Relaxed structures: I4/mmm In(001) on P42/mbc PdSe(100)

15 cells of In(001) on 2 of PdSe(100), with [410] along [01-1]; the film is strained by +0.1% and −0.4% in the plane and +0.6% along its normal. The learned potential PET-MAD placed the film on the substrate, for up to three pairs of terminations. DFT then relaxed up to 6 Å on each side of the interface, with the rest of the substrate held and the rest of the film rigid, and the same atoms of each slab alone.

The interface (In75Pd96Se96), relaxed in r2SCAN+rVV10:
267
Lattice="7.0256 11.6486 0 -7.0256 11.6486 0 0 0 46.08" pbc="T T F"
Se -1.66 4.371 6.619
Se 1.671 4.368 6.618
Se -1.66 16.02 6.619
Se 1.671 16.017 6.618
Pd 0.004 2.457 6.799
Pd 0.004 14.106 6.799
Se -5.413 9.214 6.882
Se -1.609 9.216 6.881
Se 1.613 9.214 6.882
Se 5.416 9.216 6.881
Pd -1.471 6.807 7.215
Pd 1.483 6.805 7.214
Pd -1.471 18.456 7.215
Pd 1.483 18.454 7.214
Pd -3.511 10.689 7.347
Pd 3.514 10.689 7.347
Pd -3.505 14.549 7.314
Pd 3.52 14.549 7.314
Se -5.118 12.74 7.667
Se -1.897 12.734 7.666
Se 1.907 12.74 7.667
Se 5.128 12.734 7.666
Pd 0.005 4.519 8.516
Pd 0.005 16.168 8.516
Pd 0.001 9.864 8.65
Pd 0.001 21.512 8.65
Se -1.947 7.098 9.533
Se 1.946 7.097 9.533
Se -1.947 18.747 9.533
Se 1.946 18.746 9.533
Pd -3.514 9.012 9.778
Pd 3.512 9.012 9.778
Pd -1.725 12.949 10.11
Pd 5.3 12.949 10.11
Pd -5.296 12.951 10.111
Pd 1.729 12.951 10.111
Pd -3.512 16.938 10.056
Pd 3.514 16.938 10.056
Se -1.607 3.758 10.211
Se 1.612 3.756 10.214
Se -1.607 15.406 10.211
Se 1.612 15.405 10.214
Se -5.325 10.524 10.301
Se -1.701 10.523 10.301
Se 1.7 10.524 10.301
Se 5.325 10.523 10.301
Pd -0.001 7.308 10.979
Pd -0.001 18.957 10.979
Pd 0 4.311 11.972
Pd 0 15.96 11.972
Se -5.269 12.773 12.57
Se -1.756 12.773 12.57
Se 1.756 12.773 12.57
Se 5.269 12.773 12.57
Se -1.581 7.888 12.727
Se 1.581 7.888 12.727
Se -1.581 19.536 12.727
Se 1.581 19.536 12.727
Pd -5.269 10.335 12.76
Pd -1.756 10.335 12.76
Pd 1.756 10.335 12.76
Pd 5.269 10.335 12.76
Pd -3.513 6.35 12.96
Pd 3.513 6.35 12.96
Pd -3.513 14.346 13.106
Pd 3.513 14.346 13.106
Se -1.932 4.544 13.51
Se 1.932 4.544 13.51
Se -1.932 16.192 13.51
Se 1.932 16.192 13.51
Pd 0 1.66 14.144
Pd 0 13.308 14.144
Pd 0 7.484 14.573
Pd 0 19.133 14.573
Se -5.094 10.368 15.207
Se -1.932 10.368 15.207
Se 1.932 10.368 15.207
Se 5.094 10.368 15.207
Pd -3.513 8.522 15.611
Pd 3.513 8.522 15.611
Pd -3.513 12.174 15.757
Pd 3.513 12.174 15.757
Pd -1.756 4.51 15.957
Pd 1.756 4.51 15.957
Se -5.444 13.712 15.99
Se -1.581 13.712 15.99
Se 1.581 13.712 15.99
Se 5.444 13.712 15.99
Pd -1.756 16.159 15.957
Pd 1.756 16.159 15.957
Se -1.756 6.948 16.147
Se 1.756 6.948 16.147
Se -1.756 18.597 16.147
Se 1.756 18.597 16.147
Pd 0 10.135 16.745
Pd 0 21.784 16.745
Pd 0 1.513 17.796
Pd 0 13.162 17.796
Se -1.756 4.7 18.395
Se 1.756 4.7 18.395
Se -1.756 16.349 18.395
Se 1.756 16.349 18.395
Pd -1.756 7.139 18.585
Pd 1.756 7.138 18.585
Se -5.444 9.585 18.551
Se -1.581 9.585 18.551
Se 1.581 9.585 18.551
Se 5.444 9.585 18.551
Pd -1.756 18.787 18.585
Pd 1.756 18.787 18.585
Pd -3.513 11.123 18.784
Pd 3.513 11.123 18.784
Pd -3.513 14.776 18.93
Pd 3.513 14.775 18.93
Se -5.094 12.929 19.334
Se -1.932 12.929 19.334
Se 1.932 12.929 19.334
Se 5.094 12.929 19.334
Pd 0 4.165 19.968
Pd 0 15.813 19.968
Pd 0 9.989 20.397
Pd 0 21.637 20.397
Se -1.932 7.105 21.032
Se 1.932 7.105 21.032
Se -1.932 18.754 21.032
Se 1.932 18.754 21.032
Pd -3.513 8.951 21.435
Pd 3.513 8.951 21.435
Pd -3.513 16.948 21.582
Pd 3.513 16.948 21.582
Se -1.581 3.761 21.814
Se 1.581 3.761 21.814
Pd -5.269 12.963 21.781
Pd -1.756 12.963 21.781
Pd 1.756 12.963 21.781
Pd 5.269 12.963 21.781
Se -1.581 15.41 21.814
Se 1.581 15.41 21.814
Se -5.269 10.525 21.971
Se -1.756 10.525 21.971
Se 1.756 10.525 21.971
Se 5.269 10.525 21.971
Pd 0 7.338 22.57
Pd 0 18.986 22.57
Pd -0.002 4.316 23.619
Pd -0.005 15.972 23.618
Se -5.335 12.778 24.228
Se -1.796 12.766 24.222
Se 1.699 12.778 24.235
Se 5.235 12.769 24.215
Se -1.612 7.877 24.346
Se -1.624 19.513 24.321
Se 1.566 7.879 24.381
Pd -5.336 10.325 24.412
Pd -1.795 10.315 24.405
Pd 1.719 10.326 24.41
Pd 5.266 10.314 24.395
Se 1.586 19.524 24.355
Pd -3.533 6.328 24.545
Pd 3.476 6.324 24.561
Pd -3.56 14.341 24.765
Pd 3.474 14.345 24.765
Se -1.95 4.543 25.098
Se -1.964 16.186 25.097
Se 1.892 4.551 25.221
Se 1.9 16.21 25.191
Pd -0.062 1.728 25.812
Pd -0.061 13.334 25.834
Pd -0.04 19.01 26.117
Pd -0.05 7.415 26.184
Se -2.009 10.328 26.841
Se 5.082 10.339 26.833
Se 1.829 10.336 26.855
Se -5.255 10.357 26.876
Pd 3.453 8.542 27.315
Pd -3.602 12.164 27.284
Pd 3.443 12.156 27.298
Pd -3.635 8.557 27.376
Pd -2.054 4.452 27.618
Se -1.734 13.74 27.631
Se 5.311 13.692 27.634
Pd -2.076 16.176 27.623
Se -5.467 13.679 27.661
Se 1.575 13.749 27.655
Se -1.795 18.597 27.745
Pd 1.934 4.451 27.834
Se -1.838 6.895 27.762
Pd 1.952 16.19 27.788
Se 1.663 6.906 27.876
Se 1.62 18.627 27.887
Pd -0.097 9.753 28.404
Pd -0.114 21.899 28.704
In -0.157 15.485 29.417
In -0.245 5.117 29.543
In -0.212 1.111 29.747
In 4.277 10.226 29.672
In -4.629 10.119 29.837
In 3.797 15.353 29.883
In -0.395 19.46 29.927
In -1.994 8.586 29.971
In -2.858 12.658 30.041
In -3.005 17.059 30.033
In 1.713 8.567 30.074
In 2.522 12.631 30.09
In -5.012 14.853 30.368
In -0.162 11.286 30.51
In 1.955 17.586 30.543
In -0.248 21.942 31.756
In -0.21 13.91 31.979
In -2.344 6.199 32.09
In 1.895 6.052 32.296
In 4.256 8.28 32.325
In 4.793 12.719 32.342
In -0.361 3.644 32.435
In -0.559 17.501 32.409
In -5.16 12.538 32.504
In -4.887 8.321 32.602
In -0.185 8.413 32.593
In -2.511 10.678 32.606
In -2.879 15.107 32.623
In 2.135 10.743 32.671
In 2.427 15.197 32.669
In -0.232 1.214 34.914
In 2.11 3.544 34.914
In -0.232 5.874 34.914
In -2.574 8.204 34.914
In 2.11 8.204 34.914
In -4.915 10.533 34.914
In -0.232 10.533 34.914
In 4.452 10.533 34.914
In -2.574 12.863 34.914
In 2.11 12.863 34.914
In -0.232 15.193 34.914
In 4.452 15.193 34.914
In -2.574 17.522 34.914
In 2.11 17.522 34.914
In -0.232 19.852 34.914
In -0.232 3.538 37.259
In -2.574 5.868 37.259
In 2.11 5.868 37.259
In -4.916 8.198 37.259
In -0.232 8.197 37.259
In 4.452 8.198 37.259
In -2.574 10.527 37.259
In 2.11 10.527 37.259
In -4.916 12.857 37.259
In -0.232 12.857 37.259
In 4.452 12.857 37.259
In -2.574 15.187 37.259
In 2.11 15.187 37.259
In -0.232 17.516 37.259
In -0.232 22.176 37.259
In -0.232 1.212 39.624
In 2.11 3.542 39.624
In -0.232 5.872 39.624
In -2.574 8.201 39.624
In 2.11 8.201 39.624
In -4.916 10.531 39.624
In -0.232 10.531 39.624
In 4.452 10.531 39.624
In -2.574 12.861 39.624
In 2.11 12.861 39.624
In -0.232 15.191 39.624
In 4.452 15.191 39.624
In -2.574 17.52 39.624
In 2.11 17.52 39.624
In -0.232 19.85 39.624

The strained slab of I4/mmm In(001) alone (In75), relaxed in r2SCAN+rVV10:
75
Lattice="7.0256 11.6486 0 -7.0256 11.6486 0 0 0 23.04" pbc="T T F"
In -0.247 1.251 6.678
In 2.095 3.58 6.678
In -0.247 5.91 6.678
In -2.589 8.24 6.678
In 2.095 8.24 6.678
In -4.931 10.57 6.678
In -0.247 10.57 6.678
In 4.437 10.57 6.678
In -2.589 12.899 6.678
In 2.095 12.899 6.678
In -0.247 15.229 6.678
In 4.437 15.229 6.678
In -2.589 17.559 6.678
In 2.095 17.559 6.678
In -0.247 19.889 6.678
In -0.247 3.581 9.048
In -2.589 5.911 9.048
In 2.095 5.911 9.048
In -4.93 8.241 9.048
In -0.247 8.241 9.048
In 4.437 8.241 9.048
In -2.589 10.57 9.048
In 2.095 10.57 9.048
In -4.93 12.9 9.048
In -0.247 12.9 9.048
In 4.437 12.9 9.048
In -2.589 15.23 9.048
In 2.095 15.23 9.048
In -0.247 17.56 9.048
In -0.247 22.219 9.048
In -0.245 1.249 11.52
In 2.097 3.579 11.52
In -0.245 5.909 11.52
In -2.587 8.239 11.52
In 2.097 8.239 11.52
In -4.929 10.568 11.52
In -0.245 10.568 11.52
In 4.439 10.568 11.52
In -2.587 12.898 11.52
In 2.097 12.898 11.52
In -0.245 15.228 11.52
In 4.439 15.228 11.52
In -2.587 17.557 11.52
In 2.097 17.557 11.52
In -0.245 19.887 11.52
In -0.246 3.573 13.866
In -2.587 5.903 13.866
In 2.096 5.903 13.866
In -4.929 8.233 13.866
In -0.246 8.233 13.866
In 4.438 8.232 13.866
In -2.587 10.562 13.866
In 2.096 10.562 13.866
In -4.929 12.892 13.866
In -0.246 12.892 13.866
In 4.438 12.892 13.866
In -2.587 15.222 13.866
In 2.096 15.222 13.866
In -0.246 17.551 13.866
In -0.246 22.211 13.866
In -0.245 1.247 16.23
In 2.096 3.577 16.23
In -0.245 5.907 16.23
In -2.587 8.236 16.23
In 2.096 8.236 16.23
In -4.929 10.566 16.23
In -0.245 10.566 16.23
In 4.438 10.566 16.23
In -2.587 12.896 16.23
In 2.096 12.896 16.23
In -0.245 15.226 16.23
In 4.438 15.226 16.23
In -2.587 17.555 16.23
In 2.096 17.555 16.23
In -0.245 19.885 16.23

The interface (In75Pd96Se96), relaxed in r2SCAN+rVV10:
267
Lattice="7.0256 11.6486 0 -7.0256 11.6486 0 0 0 46.08" pbc="T T F"
Se -1.776 7.223 6.518
Se 1.78 7.218 6.52
Se -1.776 18.871 6.518
Se 1.78 18.866 6.52
Pd 0.002 9.276 6.767
Pd 0.002 20.925 6.767
Pd -3.512 8.939 7.056
Pd 3.514 8.939 7.056
Se -1.681 3.899 7.314
Se 1.684 3.9 7.315
Se -1.681 15.547 7.314
Se 1.684 15.548 7.315
Pd -3.508 17.187 7.373
Pd 3.518 17.187 7.373
Se -5.185 10.659 7.455
Se -1.836 10.658 7.454
Se 1.841 10.659 7.455
Se 5.189 10.658 7.454
Pd -4.936 13.179 7.458
Pd -2.091 13.178 7.459
Pd 2.09 13.179 7.458
Pd 4.935 13.178 7.459
Pd 0.001 7.146 8.286
Pd 0.001 18.795 8.286
Pd 0 4.352 9.075
Pd 0 16.001 9.075
Se -5.246 12.785 9.82
Se -1.78 12.784 9.821
Se 1.779 12.785 9.82
Se 5.246 12.784 9.821
Pd -5.142 10.357 9.921
Pd -1.881 10.355 9.921
Pd 1.884 10.357 9.921
Pd 5.144 10.355 9.921
Se -1.631 7.891 9.964
Se 1.63 7.893 9.964
Se -1.631 19.539 9.964
Se 1.63 19.542 9.964
Pd -3.513 6.336 10.186
Pd 3.512 6.336 10.186
Pd -3.513 14.372 10.297
Pd 3.512 14.372 10.297
Se -1.899 4.541 10.689
Se 1.898 4.541 10.687
Se -1.899 16.189 10.689
Se 1.898 16.19 10.687
Pd 0 1.66 11.33
Pd 0 13.308 11.33
Pd 0 7.484 11.759
Pd 0 19.133 11.759
Se -5.094 10.368 12.393
Se -1.932 10.368 12.393
Se 1.932 10.368 12.393
Se 5.094 10.368 12.393
Pd -3.513 8.522 12.797
Pd 3.513 8.522 12.797
Pd -3.513 12.174 12.943
Pd 3.513 12.174 12.943
Pd -1.756 4.51 13.142
Pd 1.756 4.51 13.142
Pd -1.756 16.159 13.142
Pd 1.756 16.159 13.142
Se -5.444 13.712 13.176
Se -1.581 13.712 13.176
Se 1.581 13.712 13.176
Se 5.444 13.712 13.176
Se -1.756 6.948 13.332
Se 1.756 6.948 13.332
Se -1.756 18.597 13.332
Se 1.756 18.597 13.332
Pd 0 10.135 13.931
Pd 0 21.784 13.931
Pd 0 1.513 14.982
Pd 0 13.162 14.982
Se -1.756 4.7 15.581
Se 1.756 4.7 15.581
Se -1.756 16.349 15.581
Se 1.756 16.349 15.581
Se -5.444 9.585 15.737
Se -1.581 9.585 15.737
Se 1.581 9.585 15.737
Se 5.444 9.585 15.737
Pd -1.756 7.139 15.771
Pd 1.756 7.138 15.771
Pd -1.756 18.787 15.771
Pd 1.756 18.787 15.771
Pd -3.513 11.123 15.97
Pd 3.513 11.123 15.97
Pd -3.513 14.776 16.116
Pd 3.513 14.775 16.116
Se -5.094 12.929 16.52
Se -1.932 12.929 16.52
Se 1.932 12.929 16.52
Se 5.094 12.929 16.52
Pd 0 4.165 17.154
Pd 0 15.813 17.154
Pd 0 9.989 17.583
Pd 0 21.637 17.583
Se -1.932 7.105 18.218
Se 1.932 7.105 18.218
Se -1.932 18.754 18.218
Se 1.932 18.754 18.218
Pd -3.513 8.951 18.621
Pd 3.513 8.951 18.621
Pd -3.513 16.948 18.767
Pd 3.513 16.948 18.767
Se -1.581 3.761 19
Se 1.581 3.761 19
Pd -5.269 12.963 18.967
Pd -1.756 12.963 18.967
Pd 1.756 12.963 18.967
Pd 5.269 12.963 18.967
Se -1.581 15.41 19
Se 1.581 15.41 19
Se -5.269 10.525 19.157
Se -1.756 10.525 19.157
Se 1.756 10.525 19.157
Se 5.269 10.525 19.157
Pd 0 7.338 19.756
Pd 0 18.986 19.756
Pd 0 4.311 20.806
Pd 0 15.96 20.806
Se -5.269 12.773 21.405
Se -1.756 12.773 21.405
Se 1.756 12.773 21.405
Se 5.269 12.773 21.405
Se -1.581 7.888 21.561
Se 1.581 7.888 21.561
Pd -5.269 10.335 21.595
Pd -1.756 10.335 21.595
Pd 1.756 10.335 21.595
Pd 5.269 10.335 21.595
Se -1.581 19.536 21.561
Se 1.581 19.536 21.561
Pd -3.513 6.35 21.794
Pd 3.513 6.35 21.794
Pd -3.513 14.346 21.941
Pd 3.513 14.346 21.941
Se -1.932 4.544 22.344
Se 1.932 4.544 22.344
Se -1.932 16.192 22.344
Se 1.932 16.192 22.344
Pd 0 1.66 22.978
Pd 0 13.308 22.978
Pd 0.002 7.482 23.41
Pd 0.001 19.107 23.393
Se -1.932 10.35 24.03
Se 1.94 10.349 24.03
Se -5.102 10.352 24.045
Se 5.121 10.346 24.052
Pd -3.517 8.502 24.448
Pd 3.517 8.508 24.468
Pd 3.521 12.15 24.582
Pd -3.512 12.155 24.575
Pd -1.848 4.531 24.806
Pd 1.853 4.54 24.814
Se -5.396 13.739 24.779
Se -1.612 13.713 24.799
Se 1.616 13.717 24.795
Se 5.403 13.732 24.783
Pd -1.865 16.15 24.776
Pd 1.873 16.161 24.793
Se -1.757 6.949 24.975
Se 1.746 6.961 25.014
Se -1.754 18.578 24.959
Se 1.751 18.587 24.981
Pd 0.004 10.135 25.56
Pd 0.028 21.771 25.631
Pd 0.009 1.498 26.504
Pd 0.006 13.22 26.584
Se -1.712 16.29 27.213
Se -1.769 4.803 27.295
Se 1.746 4.761 27.303
Se 5.394 9.558 27.34
Se -1.662 9.724 27.332
Se 1.68 9.682 27.333
Se 1.821 16.354 27.251
Se -5.342 9.592 27.392
Pd -1.589 18.736 27.442
Pd 2.06 7.244 27.547
Pd -2.073 7.306 27.463
Pd 3.574 11.232 27.538
Pd 1.964 18.8 27.49
Pd -3.542 11.291 27.552
Pd 3.563 14.778 27.827
Pd -3.538 14.795 27.866
Se 1.869 12.918 28.165
Se -5.248 13.001 28.169
Se 5.254 12.977 28.16
Se -1.824 12.979 28.261
Pd -0.067 4.166 29.237
In -0.062 6.851 29.226
In 0.021 15.433 29.174
In -0.09 10.804 29.391
In -3.125 18.096 29.491
In -0.073 20.685 29.486
In -2.65 8.388 29.935
Pd -0.46 18.048 30.026
In 2.223 8.773 30.111
In 2.24 18.022 30.071
In -4.412 10.984 30.21
In 4.255 11.094 30.288
In -4.566 15.578 30.34
In 4.36 15.756 30.278
In -0.076 1.703 30.45
In 2.148 13.538 30.878
In -2.573 13.356 31
In -1.686 16.357 31.892
In -0.11 4.62 32.027
In -1.645 10.592 32.143
In -0.103 22.432 32.072
In 0.077 8.047 32.238
In 2.616 6.235 32.543
In 1.7 10.934 32.509
In 0.049 18.936 32.492
In -2.611 6.467 32.634
In -4.478 9.049 32.633
In 1.892 16.144 32.62
In 4.333 8.917 32.665
In 4.659 13.587 32.752
In -0.236 13.657 32.819
In -5.038 13.615 32.886
In -0.259 1.999 35.04
In -2.601 4.329 35.04
In 2.083 4.329 35.04
In -0.259 6.659 35.04
In -2.601 8.989 35.04
In 2.083 8.989 35.04
In -4.943 11.318 35.04
In -0.259 11.318 35.04
In 4.425 11.318 35.04
In -2.601 13.648 35.04
In 2.083 13.648 35.04
In -0.259 15.978 35.04
In -2.601 18.308 35.04
In 2.083 18.308 35.04
In -0.259 20.637 35.04
In -0.259 4.323 37.385
In -2.601 6.653 37.385
In 2.082 6.653 37.385
In -4.943 8.983 37.385
In -0.259 8.983 37.385
In 4.424 8.983 37.385
In -2.601 11.312 37.385
In 2.082 11.312 37.385
In 6.766 11.312 37.385
In -4.943 13.642 37.385
In -0.259 13.642 37.385
In 4.424 13.642 37.385
In -2.601 15.972 37.385
In 2.082 15.972 37.385
In -0.259 18.302 37.385
In -0.259 1.997 39.75
In -2.601 4.327 39.75
In 2.083 4.327 39.75
In -0.259 6.657 39.75
In -2.601 8.986 39.75
In 2.083 8.986 39.75
In -4.943 11.316 39.75
In -0.259 11.316 39.75
In 4.424 11.316 39.75
In -2.601 13.646 39.75
In 2.083 13.646 39.75
In -0.259 15.976 39.75
In -2.601 18.305 39.75
In 2.083 18.305 39.75
In -0.259 20.635 39.75
